Relaxed structures: Fm-3m Ag(110) on R-3m KNdS2(10-14)

3 cells of Ag(110) on 1 of KNdS2(10-14), with [001] along [1-210]; the film is strained by +2.2% and +0.9% in the plane and −1.0% along its normal. The learned potential PET-MAD placed the film on the substrate, for up to three pairs of terminations. DFT then relaxed up to 6 Å on each side of the interface, with the rest of the substrate held and the rest of the film rigid, and the same atoms of each slab alone.

The interface (24 Ag, 6 K, 6 Nd and 12 S atoms), relaxed in r2SCAN+rVV10:
48
Lattice="4.1721 0 0 0 8.7373 0 0 0 40.96" pbc="T T F"
S 0.002 1.05 6.657
K 2.09 7.376 6.715
Nd 2.086 2.894 6.915
S 0.001 4.919 6.955
S 2.085 3.065 9.725
K 4.171 0.676 9.839
Nd 4.17 5.086 9.825
S 2.082 7.044 9.984
S 0 5.183 12.759
K 2.086 2.761 12.916
Nd 2.086 7.129 12.916
S 0 0.339 13.073
S 2.086 7.175 15.773
Nd 0 0.384 15.93
K 0 4.753 15.93
S 2.086 2.331 16.087
S 0.005 0.466 18.796
Nd 2.091 2.419 18.951
K 2.092 6.781 18.976
S 0.006 4.362 19.178
S 2.096 2.459 21.787
K 0.011 0.078 21.98
Nd 0.011 4.422 22.044
S 2.097 6.368 22.116
Ag 2.102 2.441 24.352
Ag 2.101 5.401 24.483
Ag 2.102 8.241 24.526
Ag 0.016 1.011 25.71
Ag 0.016 3.908 25.663
Ag 0.016 6.818 25.809
Ag 2.103 2.463 27.151
Ag 2.103 5.359 27.224
Ag 2.103 8.291 27.25
Ag 0.018 1.022 28.618
Ag 0.018 3.903 28.614
Ag 0.018 6.825 28.648
Ag 2.104 2.46 30.042
Ag 2.104 5.372 30.042
Ag 2.104 8.285 30.042
Ag 0.017 1.007 31.44
Ag 0.017 3.919 31.44
Ag 0.017 6.832 31.44
Ag 2.102 2.459 32.937
Ag 2.102 5.372 32.937
Ag 2.102 8.284 32.937
Ag 0.014 1.002 34.215
Ag 0.014 3.915 34.215
Ag 0.014 6.827 34.215

The slab of R-3m KNdS2(10-14) alone (6 K, 6 Nd and 12 S atoms), relaxed in r2SCAN+rVV10:
24
Lattice="4.1721 0 0 0 8.7373 0 0 0 28.8" pbc="T T F"
S 0.002 1.05 6.638
K 2.09 7.376 6.697
Nd 2.086 2.894 6.896
S 0.001 4.919 6.936
S 2.085 3.065 9.707
K 4.171 0.676 9.821
Nd 4.17 5.086 9.807
S 2.082 7.044 9.965
S 0 5.183 12.741
K 2.086 2.761 12.898
Nd 2.086 7.129 12.898
S 0 0.339 13.055
S 2.086 7.175 15.755
Nd 0 0.384 15.912
K 0 4.753 15.912
S 2.086 2.331 16.069
S 0.001 0.452 18.788
Nd 2.087 2.368 18.949
K 2.089 6.801 18.935
S 0.002 4.357 19.027
S 2.088 2.542 21.786
Nd 0.002 4.529 21.755
K 0.001 0.07 22.079
S 2.088 6.342 22.081

The strained slab of Fm-3m Ag(110) alone (24 Ag atoms), relaxed in r2SCAN+rVV10:
24
Lattice="4.1721 0 0 0 8.7373 0 0 0 23.04" pbc="T T F"
Ag 2.111 2.465 6.622
Ag 2.111 5.377 6.621
Ag 2.111 8.289 6.621
Ag 0.025 1.008 7.898
Ag 0.025 3.921 7.898
Ag 0.025 6.833 7.898
Ag 2.11 2.463 9.389
Ag 2.11 5.376 9.388
Ag 2.111 8.288 9.389
Ag 0.024 1.008 10.785
Ag 0.024 3.92 10.785
Ag 0.024 6.832 10.785
Ag 2.111 2.466 12.239
Ag 2.111 5.378 12.239
Ag 2.111 8.291 12.239
Ag 0.024 1.013 13.637
Ag 0.024 3.925 13.637
Ag 0.024 6.838 13.637
Ag 2.108 2.465 15.134
Ag 2.108 5.378 15.134
Ag 2.108 8.29 15.134
Ag 0.02 1.008 16.412
Ag 0.02 3.921 16.412
Ag 0.02 6.833 16.412
